Relaxed structures from a DFT study of the Σ53 (6-41)[11-2] symmetric tilt grain boundary in bcc W

They can include metastable forms and reference structures, such as a clean host or a free molecule. Learned potentials proposed many of the starting structures, and made any amorphous part.

One form of the boundary (W116), relaxed in r2SCAN:
116
Lattice="7.7624 0 0 -1.2937 9.4185 0 0 0 25.8678" pbc="T T T"
W 7.304 0.588 0.111
W 2.116 1.477 0.328
W 4.721 2.36 0.554
W 7.305 3.248 0.771
W 2.126 4.135 0.986
W 4.718 5.021 1.172
W -0.473 5.919 1.404
W 2.116 6.812 1.599
W 4.73 7.709 1.83
W -0.466 8.608 2.089
W 3.41 0.075 2.292
W 5.998 0.942 2.531
W 0.813 1.824 2.752
W 3.41 2.705 2.948
W 6.008 3.59 3.154
W 0.808 4.481 3.349
W 3.423 5.38 3.53
W 6.001 6.293 3.784
W 0.837 7.197 3.967
W 3.48 8.042 4.141
W 6.012 8.976 4.568
W 2.11 0.448 4.75
W 4.677 1.283 5.019
W 7.232 2.161 5.206
W 2.064 3.067 5.325
W 4.69 3.985 5.452
W -0.549 4.939 5.713
W 2.077 5.786 5.792
W 4.899 6.718 6.289
W -0.241 7.575 6.367
W 2.493 8.357 6.397
W 0.682 3.666 7.545
W 3.214 1.841 7.617
W 5.807 2.824 7.565
W 3.373 4.618 7.555
W 0.602 0.975 7.66
W 5.745 0.154 8.008
W 1.631 8.692 8.659
W -0.987 7.8 8.77
W 4.193 6.967 8.86
W 1.683 6.026 9.119
W 6.908 5.128 9.243
W 4.424 4.153 9.723
W 1.819 3.288 9.822
W 6.975 2.405 9.943
W 4.386 1.513 10.167
W 1.725 0.679 10.429
W 5.612 9.21 10.612
W 3.041 8.314 10.893
W 0.426 7.405 11.114
W 5.613 6.512 11.307
W 3.029 5.648 11.526
W 0.452 4.75 11.709
W 5.669 3.85 11.969
W 3.05 2.953 12.183
W 0.457 2.072 12.381
W 5.64 1.184 12.599
W 3.05 0.297 12.823
W -0.836 8.831 13.045
W 4.352 7.942 13.262
W 1.748 7.059 13.488
W -0.836 6.171 13.705
W 4.343 5.283 13.92
W 1.751 4.397 14.106
W 6.941 3.499 14.338
W 4.353 2.606 14.533
W 1.739 1.709 14.764
W 6.934 0.81 15.023
W 3.058 9.343 15.226
W 0.47 8.477 15.465
W 5.656 7.594 15.686
W 3.058 6.714 15.882
W 0.46 5.829 16.088
W 5.661 4.938 16.283
W 3.046 4.038 16.464
W 0.468 3.125 16.718
W 5.632 2.222 16.901
W 2.989 1.377 17.075
W 0.457 0.442 17.502
W 4.359 8.971 17.684
W 1.792 8.136 17.953
W -0.763 7.257 18.14
W 4.404 6.352 18.259
W 1.779 5.434 18.386
W 7.018 4.48 18.647
W 4.392 3.633 18.726
W 1.57 2.7 19.222
W 3.975 1.061 19.331
W 6.71 1.844 19.301
W 3.096 4.801 20.489
W 5.787 5.753 20.478
W 0.662 6.595 20.499
W 3.254 7.578 20.551
W 5.867 8.443 20.594
W 0.724 9.264 20.942
W 4.838 0.726 21.593
W 7.455 1.619 21.704
W 2.276 2.452 21.794
W 4.785 3.392 22.053
W -0.44 4.291 22.177
W 2.045 5.265 22.657
W 4.65 6.13 22.756
W -0.506 7.013 22.877
W 2.082 7.906 23.101
W 4.743 8.74 23.363
W 0.856 0.209 23.546
W 3.428 1.104 23.827
W 6.043 2.014 24.048
W 0.856 2.906 24.241
W 3.44 3.771 24.46
W 6.017 4.669 24.642
W 0.799 5.569 24.903
W 3.419 6.466 25.117
W 6.012 7.347 25.315
W 0.828 8.235 25.533
W 3.419 9.121 25.757

One form of the boundary (W116), relaxed in r2SCAN:
116
Lattice="7.7624 0 0 -1.2937 9.4185 0 0 0 25.9197" pbc="T T T"
W 2.188 1.022 0.096
W 4.766 1.904 0.311
W 7.366 2.79 0.52
W 2.198 3.681 0.731
W 4.765 4.568 0.941
W -0.394 5.47 1.14
W 2.19 6.362 1.385
W 4.775 7.257 1.568
W -0.343 8.141 1.804
W 2.206 9.043 2.124
W 6.074 0.522 2.308
W 0.895 1.37 2.537
W 3.446 2.242 2.726
W 6.037 3.137 2.88
W 0.89 4.044 3.058
W 3.424 4.968 3.324
W 6.021 5.845 3.447
W 1.011 6.733 3.858
W 3.621 7.601 3.969
W 6.239 8.434 4.043
W 0.922 9.411 4.694
W 4.757 0.882 4.823
W 7.259 1.807 5.134
W 2.024 2.731 5.129
W 4.624 3.594 5.14
W -0.47 4.575 5.181
W 5.43 8.687 6.327
W 2.778 7.77 6.376
W 0.219 6.942 6.452
W 5.499 5.972 6.721
W 2.974 5.074 6.829
W 0.521 4.063 7.341
W 5.679 3.215 7.436
W 3.06 2.322 7.546
W 0.466 1.41 7.738
W 5.513 0.611 8.076
W 1.624 9.127 8.24
W -0.931 8.228 8.526
W 4.216 7.327 8.715
W 1.654 6.431 8.906
W 6.843 5.568 9.131
W 4.271 4.671 9.309
W 1.731 3.766 9.58
W 6.875 2.876 9.793
W 4.271 1.997 9.996
W 1.684 1.099 10.217
W 6.856 0.221 10.441
W 2.97 8.75 10.655
W 0.394 7.858 10.877
W 5.552 6.973 11.096
W 2.972 6.084 11.307
W 0.388 5.197 11.531
W 5.565 4.31 11.723
W 2.992 3.419 11.95
W 0.397 2.524 12.163
W 5.553 1.634 12.396
W 2.979 0.739 12.626
W -0.9 9.276 12.841
W 4.281 8.396 13.056
W 1.703 7.515 13.271
W -0.897 6.628 13.48
W 4.271 5.738 13.691
W 1.703 4.85 13.901
W 6.862 3.948 14.1
W 4.278 3.056 14.344
W 1.694 2.162 14.528
W 6.812 1.277 14.764
W 4.262 0.376 15.084
W 0.395 8.897 15.268
W 5.573 8.048 15.497
W 3.022 7.177 15.686
W 0.432 6.282 15.84
W 5.579 5.374 16.018
W 3.045 4.45 16.284
W 0.448 3.573 16.407
W 5.458 2.685 16.818
W 2.848 1.818 16.929
W 0.229 0.985 17.002
W 5.547 0.008 17.653
W 1.712 8.537 17.783
W 6.939 4.844 18.141
W 1.845 5.825 18.1
W 4.445 6.688 18.089
W -0.791 7.611 18.094
W 1.039 0.732 19.286
W 3.691 1.649 19.336
W 6.25 2.477 19.412
W 0.969 3.447 19.681
W 3.495 4.345 19.788
W 5.948 5.356 20.301
W 0.789 6.204 20.396
W 3.408 7.097 20.505
W 6.002 8.009 20.698
W 0.956 8.807 21.035
W 4.844 0.291 21.2
W 7.399 1.191 21.486
W 2.252 2.092 21.675
W 4.814 2.987 21.866
W -0.375 3.851 22.091
W 2.197 4.748 22.269
W 4.737 5.652 22.54
W -0.407 6.543 22.753
W 2.198 7.421 22.956
W 4.784 8.319 23.177
W -0.387 9.198 23.401
W 3.499 0.669 23.615
W 6.074 1.561 23.837
W 0.916 2.446 24.056
W 3.497 3.334 24.267
W 6.08 4.222 24.49
W 0.904 5.108 24.683
W 3.476 5.999 24.91
W 6.072 6.895 25.123
W 0.915 7.784 25.356
W 3.49 8.68 25.586
W 7.369 0.143 25.801

One form of the boundary (W116), relaxed in r2SCAN:
116
Lattice="7.7624 0 0 -1.2937 9.4185 0 0 0 25.8657" pbc="T T T"
W 6.271 6.637 0.115
W 1.105 7.527 0.325
W 3.705 8.425 0.544
W 6.276 9.318 0.767
W 2.381 0.792 0.974
W 4.968 1.68 1.172
W -0.204 2.565 1.404
W 2.381 3.458 1.621
W 4.971 4.351 1.847
W -0.207 5.228 2.086
W 2.394 6.103 2.293
W 5 6.991 2.519
W -0.17 7.863 2.702
W 2.446 8.757 2.857
W 6.28 0.283 3.171
W 1.057 1.167 3.394
W 3.613 2.058 3.573
W 6.201 2.958 3.752
W 0.986 3.825 4.013
W 3.617 4.746 4.231
W 6.321 5.551 4.626
W 1.169 6.383 4.804
W 3.791 7.335 4.928
W 6.384 8.233 5.01
W 1.272 9.043 5.068
W 4.938 0.729 5.493
W 2.137 2.673 5.995
W 7.141 2.106 6.097
W 4.733 3.422 6.062
W 1.396 0.392 7.046
W 2.652 7.982 7.231
W 5.265 8.871 7.184
W 5.302 6.148 7.314
W 0.092 7.053 7.253
W 2.789 5.257 7.617
W 0.244 4.372 7.798
W 5.497 3.479 8.405
W 2.889 2.602 8.488
W 0.177 1.767 8.777
W 5.321 0.846 8.945
W 1.475 9.342 9.224
W -1.124 8.419 9.404
W 4.047 7.534 9.56
W 1.467 6.64 9.717
W 6.667 5.793 9.918
W 4.07 4.937 10.162
W 1.5 4.034 10.361
W 6.685 3.146 10.682
W 4.071 2.245 10.894
W 1.483 1.353 11.118
W 6.652 0.455 11.319
W 2.788 8.977 11.529
W 0.19 8.084 11.737
W 5.364 7.196 11.947
W 2.768 6.314 12.156
W 0.189 5.434 12.364
W 5.368 4.557 12.598
W 2.782 3.67 12.806
W 0.198 2.781 13.048
W 5.364 1.891 13.258
W 2.763 0.993 13.477
W 0.192 0.1 13.7
W 4.087 8.627 13.907
W 1.501 7.738 14.105
W 6.673 6.854 14.337
W 4.088 5.961 14.554
W 1.498 5.068 14.779
W 6.675 4.19 15.019
W 4.075 3.315 15.226
W 1.469 2.427 15.452
W 6.639 1.555 15.635
W 4.023 0.662 15.79
W 0.189 9.136 16.104
W 5.412 8.251 16.327
W 2.855 7.361 16.506
W 0.267 6.461 16.685
W 5.483 5.594 16.946
W 2.852 4.672 17.164
W 0.148 3.868 17.559
W 5.299 3.035 17.737
W 0.085 1.186 17.943
W 2.677 2.084 17.861
W 5.197 0.375 18.001
W 1.53 8.69 18.425
W 4.332 6.745 18.928
W 1.736 5.997 18.995
W -0.672 7.313 19.03
W 5.072 9.027 19.979
W 1.204 0.547 20.117
W 3.817 1.436 20.164
W 6.377 2.366 20.186
W 1.167 3.27 20.246
W 3.679 4.161 20.55
W 6.225 5.047 20.73
W 0.971 5.939 21.338
W 3.579 6.817 21.421
W 6.292 7.652 21.71
W 1.148 8.572 21.878
W 4.993 0.077 22.157
W 7.593 1 22.337
W 2.422 1.885 22.493
W 5.002 2.778 22.649
W -0.199 3.625 22.851
W 2.398 4.482 23.095
W 4.969 5.385 23.293
W -0.216 6.272 23.615
W 2.397 7.174 23.827
W 4.986 8.066 24.051
W -0.183 8.964 24.252
W 3.681 0.442 24.462
W 6.278 1.334 24.67
W 1.104 2.222 24.88
W 3.7 3.104 25.089
W 6.279 3.984 25.297
W 1.1 4.862 25.531
W 3.687 5.748 25.739

One form of the boundary (W230), relaxed in r2SCAN:
230
Lattice="9.0561 -9.4185 0 6.4687 9.4185 0 0 0 25.697" pbc="T T T"
W 5.016 6.354 0.075
W 6.293 -3.051 0.169
W 7.607 7.249 0.344
W 8.9 -2.157 0.382
W 3.732 -1.27 0.571
W 11.498 -1.268 0.564
W 6.303 -0.366 0.805
W 14.067 -0.379 0.776
W 1.126 0.512 0.979
W 8.896 0.523 0.991
W 3.711 1.405 1.192
W 11.479 1.412 1.22
W 7.585 -7.125 1.436
W 6.305 2.307 1.406
W 10.184 -6.243 1.647
W 8.902 3.192 1.636
W 3.715 4.073 1.841
W 11.484 4.069 1.891
W 7.599 -4.472 2.131
W 6.307 4.96 2.051
W 10.179 -3.591 2.309
W 8.904 5.84 2.301
W 12.771 -2.688 2.497
W 5.023 -2.706 2.551
W 7.608 -1.826 2.741
W 6.306 7.607 2.696
W 2.46 -0.919 2.919
W 10.224 -0.922 2.933
W 5.006 -0.014 3.182
W 12.764 -0.011 3.192
W 8.865 -8.538 3.36
W 7.582 0.89 3.368
W 2.395 1.748 3.569
W 10.163 1.759 3.608
W 4.967 2.652 3.763
W 12.751 2.664 3.856
W 7.593 3.567 3.991
W 8.843 -5.88 4.071
W 11.419 -4.975 4.26
W 10.183 4.457 4.311
W 4.962 5.344 4.436
W 6.342 -4.123 4.616
W 7.642 6.174 4.721
W 8.958 -3.295 4.811
W 3.774 -2.351 4.944
W 11.523 -2.374 4.938
W 14.135 -1.474 5.047
W 6.382 -1.484 5.076
W 1.212 -0.6 5.16
W 8.984 -0.618 5.158
W 3.693 0.395 5.622
W 11.444 0.374 5.636
W 6.226 1.287 5.739
W 13.979 1.287 5.789
W 10.039 -7.208 5.981
W 8.734 2.232 6.023
W 3.519 3.071 6.087
W 11.348 3.049 6.152
W 6.143 3.961 6.193
W 7.65 -5.568 6.703
W 8.99 4.839 6.865
W 5.17 -3.74 7.218
W 7.805 -2.874 7.264
W 10.389 -1.959 7.32
W 2.591 -1.886 7.303
W 12.991 -1.08 7.309
W 5.226 -1.041 7.319
W 0.131 -0.087 7.302
W 7.925 -0.112 7.302
W 6.503 6.554 7.303
W 3.964 5.621 7.509
W 10.466 -4.719 7.674
W 4.235 2.895 8.487
W 12.051 2.881 8.525
W 6.96 3.717 8.463
W 9.394 2.048 8.582
W 1.582 2.053 8.565
W 7.859 -8.166 8.932
W 6.608 1.125 9.027
W 11.751 0.248 9.121
W 3.988 0.266 9.126
W 1.452 -0.669 9.39
W 9.231 -0.691 9.391
W 6.591 -1.608 9.523
W 14.366 -1.582 9.531
W 3.984 -2.511 9.642
W 11.771 -2.481 9.683
W 9.172 -3.411 9.794
W 7.914 6.049 9.843
W 6.601 -4.243 9.989
W 5.337 5.213 10.109
W 11.811 -5.09 10.266
W 10.497 4.307 10.299
W 9.232 -5.997 10.48
W 7.984 3.388 10.702
W 6.636 -6.876 10.851
W 5.344 2.537 10.867
W 2.742 1.643 11.023
W 10.512 1.628 11.054
W 9.209 -8.661 11.254
W 7.927 0.72 11.301
W 5.315 -0.179 11.478
W 13.093 -0.156 11.463
W 2.758 -1.064 11.682
W 10.515 -1.071 11.685
W 7.914 -1.966 11.868
W 6.631 7.479 11.888
W 5.324 -2.843 12.076
W 13.089 -2.829 12.086
W 10.494 -3.719 12.276
W 9.214 5.704 12.317
W 7.91 -4.597 12.481
W 6.634 4.837 12.553
W 5.326 -5.469 12.742
W 4.04 3.952 12.738
W 10.509 -6.354 12.923
W 9.232 3.051 13.017
W 7.917 -7.249 13.192
W 6.625 2.157 13.23
W 4.027 1.268 13.413
W 11.793 1.27 13.419
W 1.458 0.379 13.624
W 9.222 0.366 13.653
W 6.629 -0.523 13.839
W 14.399 -0.512 13.827
W 11.814 -1.405 14.04
W 4.045 -1.412 14.069
W 9.219 -2.307 14.254
W 7.94 7.125 14.284
W 6.623 -3.192 14.484
W 5.341 6.243 14.495
W 4.041 -4.069 14.739
W 11.81 -4.073 14.69
W 9.218 -4.96 14.899
W 7.926 4.472 14.979
W 6.621 -5.84 15.149
W 5.346 3.591 15.157
W 2.754 2.688 15.345
W 10.502 2.706 15.399
W 9.219 -7.607 15.545
W 7.917 1.826 15.589
W 5.3 0.922 15.782
W 13.065 0.919 15.768
W 2.761 0.011 16.04
W 10.519 0.014 16.031
W 7.943 -0.89 16.216
W 6.66 8.538 16.209
W 13.13 -1.748 16.417
W 5.361 -1.759 16.457
W 10.558 -2.652 16.611
W 2.774 -2.664 16.704
W 7.931 -3.567 16.839
W 6.682 5.88 16.92
W 4.106 4.975 17.108
W 5.342 -4.457 17.16
W 10.562 -5.344 17.284
W 9.182 4.123 17.464
W 7.883 -6.174 17.57
W 6.566 3.295 17.659
W 4.002 2.374 17.787
W 11.751 2.351 17.792
W 1.389 1.474 17.896
W 9.143 1.484 17.925
W 6.54 0.618 18.007
W 14.313 0.6 18.009
W 4.08 -0.374 18.485
W 11.832 -0.395 18.47
W 1.546 -1.287 18.637
W 9.299 -1.287 18.587
W 5.485 7.208 18.829
W 12.006 -3.071 18.936
W 6.791 -2.232 18.871
W 9.382 -3.961 19.042
W 4.177 -3.049 19.001
W 7.875 5.568 19.552
W 6.535 -4.839 19.713
W 7.72 2.874 20.112
W 10.355 3.74 20.067
W 9.022 -6.554 20.152
W 7.6 0.112 20.15
W 15.394 0.087 20.15
W 10.299 1.041 20.168
W 2.534 1.08 20.157
W 12.934 1.886 20.151
W 5.135 1.959 20.168
W 11.561 -5.621 20.357
W 5.059 4.719 20.523
W 8.565 -3.717 21.312
W 11.29 -2.895 21.336
W 3.474 -2.881 21.373
W 13.943 -2.053 21.413
W 6.13 -2.048 21.431
W 7.666 8.166 21.78
W 8.916 -1.125 21.876
W 11.537 -0.266 21.974
W 3.773 -0.248 21.97
W 6.293 0.691 22.24
W 14.073 0.669 22.239
W 1.158 1.582 22.379
W 8.934 1.608 22.371
W 3.754 2.481 22.531
W 11.541 2.511 22.49
W 6.353 3.411 22.642
W 7.61 -6.049 22.692
W 8.924 4.243 22.838
W 10.188 -5.213 22.957
W 5.027 -4.307 23.148
W 3.714 5.09 23.115
W 6.293 5.997 23.328
W 7.541 -3.388 23.551
W 10.181 -2.537 23.715
W 8.888 6.876 23.7
W 5.013 -1.628 23.902
W 12.783 -1.643 23.872
W 7.598 -0.72 24.15
W 6.316 8.661 24.103
W 2.432 0.156 24.312
W 10.209 0.179 24.327
W 5.01 1.071 24.534
W 12.767 1.064 24.531
W 8.893 -7.479 24.737
W 7.611 1.966 24.716
W 2.436 2.829 24.934
W 10.201 2.843 24.924
W 5.031 3.719 25.124
W 6.311 -5.704 25.166
W 7.615 4.597 25.33
W 8.891 -4.837 25.402
W 11.485 -3.952 25.586
W 10.199 5.469 25.591

The cleaved cell (W116), relaxed in r2SCAN:
116
Lattice="7.7624 0 0 -1.2937 9.4185 0 0 0 38.9197" pbc="T T F"
W 5.603 8.484 6.998
W 3.056 7.632 7.193
W 0.451 6.769 7.354
W 5.618 5.935 7.535
W 3.015 5.043 7.734
W 0.395 4.16 7.939
W 5.57 3.273 8.145
W 2.965 2.378 8.37
W 0.362 1.5 8.533
W 5.552 0.6 8.7
W 1.674 9.133 8.915
W -0.906 8.235 9.172
W 4.254 7.329 9.418
W 1.674 6.446 9.624
W 6.852 5.562 9.842
W 4.261 4.663 10.048
W 1.671 3.776 10.249
W 6.835 2.884 10.457
W 4.236 1.994 10.683
W 1.648 1.107 10.907
W 6.823 0.227 11.126
W 2.949 8.764 11.343
W 0.379 7.875 11.586
W 5.554 6.989 11.812
W 2.967 6.095 12.018
W 0.381 5.203 12.231
W 5.551 4.315 12.428
W 2.971 3.422 12.648
W 0.379 2.53 12.857
W 5.54 1.643 13.086
W 2.965 0.751 13.318
W -0.916 9.29 13.539
W 4.263 8.408 13.756
W 1.686 7.528 13.971
W 6.849 6.642 14.18
W 4.253 5.75 14.392
W 1.683 4.862 14.595
W 6.841 3.96 14.799
W 4.256 3.068 15.041
W 1.671 2.174 15.222
W 6.789 1.291 15.459
W 4.242 0.387 15.778
W 0.374 8.91 15.96
W 5.554 8.06 16.192
W 3.004 7.188 16.384
W 0.417 6.291 16.537
W 5.564 5.382 16.711
W 3.031 4.455 16.981
W 0.432 3.584 17.101
W 5.435 2.693 17.52
W 2.827 1.825 17.63
W 0.213 0.998 17.699
W 5.537 0.014 18.357
W 1.702 8.543 18.488
W 6.918 4.853 18.836
W 1.824 5.83 18.793
W 4.426 6.697 18.781
W -0.806 7.621 18.789
W 1.021 0.741 19.983
W 3.673 1.657 20.033
W 6.234 2.487 20.11
W 0.959 3.456 20.374
W 3.488 4.355 20.478
W 5.94 5.367 21
W 0.775 6.215 21.089
W 3.396 7.103 21.196
W 5.988 8.019 21.387
W 0.948 8.817 21.729
W 4.837 0.298 21.888
W 7.393 1.201 22.183
W 2.244 2.105 22.368
W 4.806 2.999 22.559
W -0.384 3.866 22.789
W 2.187 4.763 22.968
W 4.727 5.666 23.238
W -0.42 6.558 23.452
W 2.186 7.433 23.649
W 4.774 8.33 23.868
W -0.397 9.208 24.091
W 3.491 0.681 24.305
W 6.067 1.573 24.52
W 0.91 2.466 24.744
W 3.492 3.354 24.959
W 6.074 4.24 25.185
W 0.895 5.127 25.384
W 3.475 6.012 25.616
W 6.068 6.902 25.83
W 0.903 7.785 26.056
W 3.49 8.674 26.262
W 7.37 0.145 26.483
W 2.196 1.03 26.682
W 4.782 1.923 26.898
W 7.37 2.818 27.112
W 2.192 3.706 27.34
W 4.761 4.598 27.582
W -0.418 5.48 27.793
W 2.167 6.361 28.014
W 4.757 7.248 28.238
W -0.404 8.134 28.462
W 2.193 9.028 28.668
W 6.077 0.496 28.868
W 0.904 1.392 29.075
W 3.489 2.278 29.294
W 6.071 3.161 29.501
W 0.91 4.069 29.749
W 3.488 4.965 30.006
W 6.072 5.853 30.221
W 0.884 6.752 30.386
W 3.488 7.628 30.547
W 6.091 8.527 30.774
W 0.919 9.411 30.978
W 4.833 0.875 31.183
W 7.433 1.768 31.383
W 2.266 2.602 31.564
W 4.871 3.463 31.727
W -0.35 4.318 31.922

The cleaved cell (W116), relaxed in r2SCAN:
116
Lattice="7.7624 0 0 -1.2937 9.4185 0 0 0 38.9197" pbc="T T F"
W -0.865 7.176 6.843
W 6.909 4.524 7.323
W 4.365 3.539 7.548
W 1.739 2.648 7.707
W 6.957 1.842 7.883
W 4.343 0.948 8.121
W 1.731 0.021 8.209
W 5.589 8.577 8.479
W 2.998 7.704 8.738
W 0.436 6.807 8.905
W 5.566 5.914 9.033
W 2.995 5.022 9.307
W 0.401 4.147 9.536
W 5.574 3.238 9.768
W 2.975 2.338 9.974
W 0.392 1.455 10.198
W 5.568 0.587 10.434
W 1.695 9.088 10.619
W -0.898 8.213 10.839
W 4.266 7.332 11.05
W 1.694 6.423 11.309
W 6.862 5.553 11.496
W 4.276 4.666 11.698
W 1.697 3.769 11.947
W 6.877 2.891 12.166
W 4.285 1.99 12.379
W 1.699 1.098 12.593
W 6.873 0.22 12.819
W 2.994 8.749 13.03
W 0.41 7.859 13.245
W 5.576 6.98 13.46
W 2.99 6.093 13.674
W 0.399 5.203 13.901
W 5.571 4.315 14.099
W 2.992 3.424 14.318
W 0.397 2.531 14.535
W 5.557 1.637 14.763
W 2.982 0.747 14.994
W -0.897 9.285 15.206
W 4.283 8.401 15.431
W 1.706 7.523 15.644
W -0.891 6.639 15.851
W 4.279 5.747 16.06
W 1.71 4.859 16.266
W 6.864 3.958 16.469
W 4.281 3.063 16.72
W 1.695 2.169 16.9
W 6.818 1.284 17.13
W 4.269 0.385 17.454
W 0.403 8.907 17.641
W 5.582 8.057 17.867
W 3.026 7.184 18.057
W 0.436 6.289 18.211
W 5.583 5.386 18.387
W 3.047 4.461 18.654
W 0.447 3.589 18.777
W 5.459 2.698 19.188
W 2.841 1.832 19.303
W 0.222 1 19.375
W 5.54 0.024 20.023
W 1.71 8.552 20.145
W 6.935 4.863 20.513
W 1.846 5.842 20.469
W 4.444 6.705 20.454
W -0.792 7.632 20.464
W 1.048 0.756 21.652
W 3.699 1.673 21.704
W 6.259 2.499 21.782
W 0.982 3.467 22.048
W 3.502 4.37 22.164
W 5.953 5.388 22.675
W 0.793 6.235 22.763
W 3.409 7.131 22.876
W 6.002 8.04 23.066
W 0.958 8.842 23.411
W 4.848 0.328 23.578
W 7.407 1.225 23.86
W 2.255 2.122 24.047
W 4.82 3.019 24.233
W -0.369 3.885 24.462
W 2.204 4.78 24.637
W 4.745 5.687 24.911
W -0.401 6.577 25.126
W 2.205 7.451 25.322
W 4.795 8.354 25.538
W -0.375 9.23 25.772
W 3.515 0.702 25.987
W 6.094 1.59 26.212
W 0.932 2.481 26.419
W 3.513 3.367 26.628
W 6.095 4.254 26.846
W 0.916 5.143 27.051
W 3.491 6.035 27.269
W 6.079 6.928 27.489
W 0.895 7.817 27.737
W 3.478 8.699 27.949
W 7.359 0.165 28.174
W 2.187 1.051 28.389
W 4.788 1.939 28.613
W -0.379 2.833 28.816
W 2.213 3.717 29.022
W 4.798 4.615 29.228
W -0.379 5.502 29.449
W 2.2 6.385 29.654
W 4.8 7.293 29.9
W -0.381 8.185 30.159
W 2.206 9.073 30.376
W 6.077 0.555 30.538
W 0.919 1.432 30.7
W 3.519 2.327 30.929
W 6.112 3.214 31.129
W 0.969 4.097 31.336
W 3.565 4.992 31.534
W 6.159 5.821 31.716
W 0.996 6.682 31.883
W 3.545 7.539 32.077
